Relaxed structures: P63/mmc Mg(0001) on Fm-3m LaTe(100)

15 cells of Mg(0001) on 6 of LaTe(100), with [11-20] along [011]; the film is strained by +0.8% and −3.0% in the plane and +0.6% along its normal. The learned potential PET-MAD placed the film on the substrate, for up to three pairs of terminations. DFT then relaxed up to 6 Å on each side of the interface, with the rest of the substrate held and the rest of the film rigid, and the same atoms of each slab alone.

The interface (La24Mg75Te24), relaxed in r2SCAN+rVV10:
123
Lattice="-9.1449 0 0 -4.5725 -13.7174 0 0 0 38.4" pbc="T T F"
Te -9.13 -9.153 7.437
Te -4.557 -9.153 7.437
Te -9.13 -4.58 7.437
Te -4.557 -4.58 7.437
Te -9.13 -0.008 7.437
Te -4.557 -0.008 7.437
La -11.416 -11.437 7.849
La -6.843 -11.437 7.849
La -11.416 -6.865 7.849
La -6.843 -6.865 7.849
La -6.843 -2.292 7.849
La -2.271 -2.292 7.849
La -9.137 -9.151 10.769
La -4.565 -9.151 10.769
La -9.137 -4.579 10.769
La -4.565 -4.579 10.769
La -9.137 -0.006 10.769
La -4.565 -0.006 10.769
Te -11.423 -11.437 10.924
Te -6.85 -11.437 10.924
Te -11.423 -6.864 10.924
Te -6.85 -6.864 10.924
Te -6.85 -2.292 10.924
Te -2.278 -2.292 10.924
La -6.85 -6.855 14.024
La -6.828 -2.268 14.027
Te -13.706 -13.716 14.101
Te -9.121 -13.697 14.103
La -11.432 -11.431 14.072
La -6.821 -11.41 14.079
Te -9.133 -9.145 14.109
Te -4.548 -9.127 14.106
La -11.403 -6.835 14.078
La -2.28 -2.288 14.079
Te -9.118 -4.552 14.153
Te -4.562 -4.571 14.154
Te -6.839 -6.83 17.182
Te -6.833 -2.289 17.192
Te -11.409 -11.408 17.282
Te -6.837 -11.429 17.291
Te -11.409 -6.845 17.288
Te -2.263 -2.263 17.288
La -13.698 -13.712 17.402
La -9.118 -13.711 17.407
La -9.128 -9.118 17.423
La -4.546 -9.117 17.416
La -9.16 -4.561 17.552
La -4.513 -4.559 17.559
Mg -6.825 -7.276 20.139
Mg -6.826 -1.776 20.163
Mg -6.824 -12.79 20.347
Mg -11.403 -9.976 20.359
Mg -9.843 -7.231 20.468
Mg -3.811 -7.23 20.469
Mg -2.254 -4.53 20.512
Mg -3.803 -1.817 20.479
Mg -0.703 -1.814 20.481
Mg -12.94 -12.756 20.661
Mg -9.86 -12.756 20.664
Mg -8.357 -10 20.665
Mg -5.293 -9.998 20.667
Mg -8.332 -4.534 20.784
Mg -5.316 -4.53 20.792
Mg -6.817 -11.011 23.131
Mg -11.392 -8.229 23.081
Mg -2.246 -2.749 23.097
Mg -9.885 -10.96 23.183
Mg -3.752 -10.96 23.179
Mg -8.333 -8.208 23.162
Mg -5.299 -8.206 23.158
Mg -9.882 -5.492 23.21
Mg -6.819 -5.522 23.221
Mg -3.755 -5.495 23.207
Mg -8.329 -2.713 23.177
Mg -5.307 -2.713 23.182
Mg -6.821 -0.025 23.164
Mg -3.763 -0.009 23.176
Mg -0.728 -0.007 23.176
Mg -12.916 -12.746 25.771
Mg -9.867 -12.746 25.771
Mg -6.819 -12.746 25.771
Mg -11.392 -10.002 25.771
Mg -8.343 -10.002 25.771
Mg -5.295 -10.002 25.771
Mg -9.867 -7.259 25.771
Mg -6.819 -7.259 25.771
Mg -3.771 -7.259 25.771
Mg -8.343 -4.516 25.771
Mg -5.295 -4.516 25.771
Mg -2.247 -4.516 25.771
Mg -6.819 -1.772 25.771
Mg -3.771 -1.772 25.771
Mg -0.723 -1.772 25.771
Mg -11.392 -13.711 28.377
Mg -8.344 -13.711 28.377
Mg -5.295 -13.711 28.377
Mg -9.868 -10.968 28.377
Mg -6.819 -10.968 28.377
Mg -3.771 -10.968 28.377
Mg -11.392 -8.224 28.377
Mg -8.344 -8.224 28.377
Mg -5.295 -8.224 28.377
Mg -9.868 -5.481 28.377
Mg -6.819 -5.481 28.377
Mg -3.771 -5.481 28.377
Mg -8.344 -2.737 28.377
Mg -5.295 -2.737 28.377
Mg -2.247 -2.737 28.377
Mg -12.916 -12.746 31.007
Mg -9.868 -12.746 31.007
Mg -6.82 -12.746 31.007
Mg -11.392 -10.003 31.007
Mg -8.344 -10.003 31.007
Mg -5.295 -10.003 31.007
Mg -9.868 -7.259 31.007
Mg -6.82 -7.259 31.007
Mg -3.771 -7.259 31.007
Mg -8.344 -4.516 31.007
Mg -5.295 -4.516 31.007
Mg -2.247 -4.516 31.007
Mg -6.82 -1.772 31.007
Mg -3.771 -1.772 31.007
Mg -0.723 -1.772 31.007

The strained slab of P63/mmc Mg(0001) alone (Mg75), relaxed in r2SCAN+rVV10:
75
Lattice="-9.1449 0 0 -4.5725 -13.7174 0 0 0 24" pbc="T T F"
Mg -12.916 -12.745 6.769
Mg -9.869 -12.745 6.771
Mg -6.82 -12.745 6.769
Mg -11.393 -10.001 6.77
Mg -8.344 -10.001 6.77
Mg -5.296 -10.001 6.77
Mg -9.868 -7.258 6.769
Mg -6.82 -7.258 6.767
Mg -3.772 -7.258 6.769
Mg -8.344 -4.514 6.774
Mg -5.296 -4.514 6.778
Mg -2.248 -4.515 6.765
Mg -6.82 -1.771 6.767
Mg -3.772 -1.77 6.768
Mg -0.723 -1.771 6.768
Mg -9.867 -10.974 9.398
Mg -6.818 -10.975 9.397
Mg -3.77 -10.974 9.398
Mg -11.391 -8.232 9.398
Mg -8.342 -8.231 9.398
Mg -5.294 -8.232 9.398
Mg -9.867 -5.488 9.398
Mg -6.818 -5.487 9.397
Mg -3.77 -5.488 9.398
Mg -8.342 -2.745 9.398
Mg -5.294 -2.744 9.398
Mg -2.246 -2.745 9.396
Mg -6.819 0 9.398
Mg -3.77 0 9.398
Mg -0.722 -0.001 9.398
Mg -12.914 -12.743 11.999
Mg -9.866 -12.743 11.999
Mg -6.818 -12.743 11.999
Mg -11.39 -10 11.999
Mg -8.342 -10 11.999
Mg -5.294 -10 11.999
Mg -9.866 -7.257 11.999
Mg -6.818 -7.257 11.999
Mg -3.769 -7.257 11.999
Mg -8.342 -4.513 11.999
Mg -5.294 -4.513 11.999
Mg -2.245 -4.513 11.999
Mg -6.818 -1.77 11.999
Mg -3.769 -1.77 11.999
Mg -0.721 -1.77 11.999
Mg -11.39 -13.709 14.605
Mg -8.342 -13.709 14.605
Mg -5.294 -13.709 14.605
Mg -9.866 -10.965 14.605
Mg -6.818 -10.965 14.605
Mg -3.77 -10.965 14.605
Mg -11.39 -8.222 14.605
Mg -8.342 -8.222 14.605
Mg -5.294 -8.222 14.605
Mg -9.866 -5.478 14.605
Mg -6.818 -5.478 14.605
Mg -3.77 -5.478 14.605
Mg -8.342 -2.735 14.605
Mg -5.294 -2.735 14.605
Mg -2.245 -2.735 14.605
Mg -12.915 -12.744 17.235
Mg -9.867 -12.744 17.235
Mg -6.818 -12.744 17.235
Mg -11.391 -10 17.235
Mg -8.342 -10 17.235
Mg -5.294 -10 17.235
Mg -9.867 -7.257 17.235
Mg -6.818 -7.257 17.235
Mg -3.77 -7.257 17.235
Mg -8.342 -4.514 17.235
Mg -5.294 -4.514 17.235
Mg -2.246 -4.514 17.235
Mg -6.818 -1.77 17.235
Mg -3.77 -1.77 17.235
Mg -0.722 -1.77 17.235
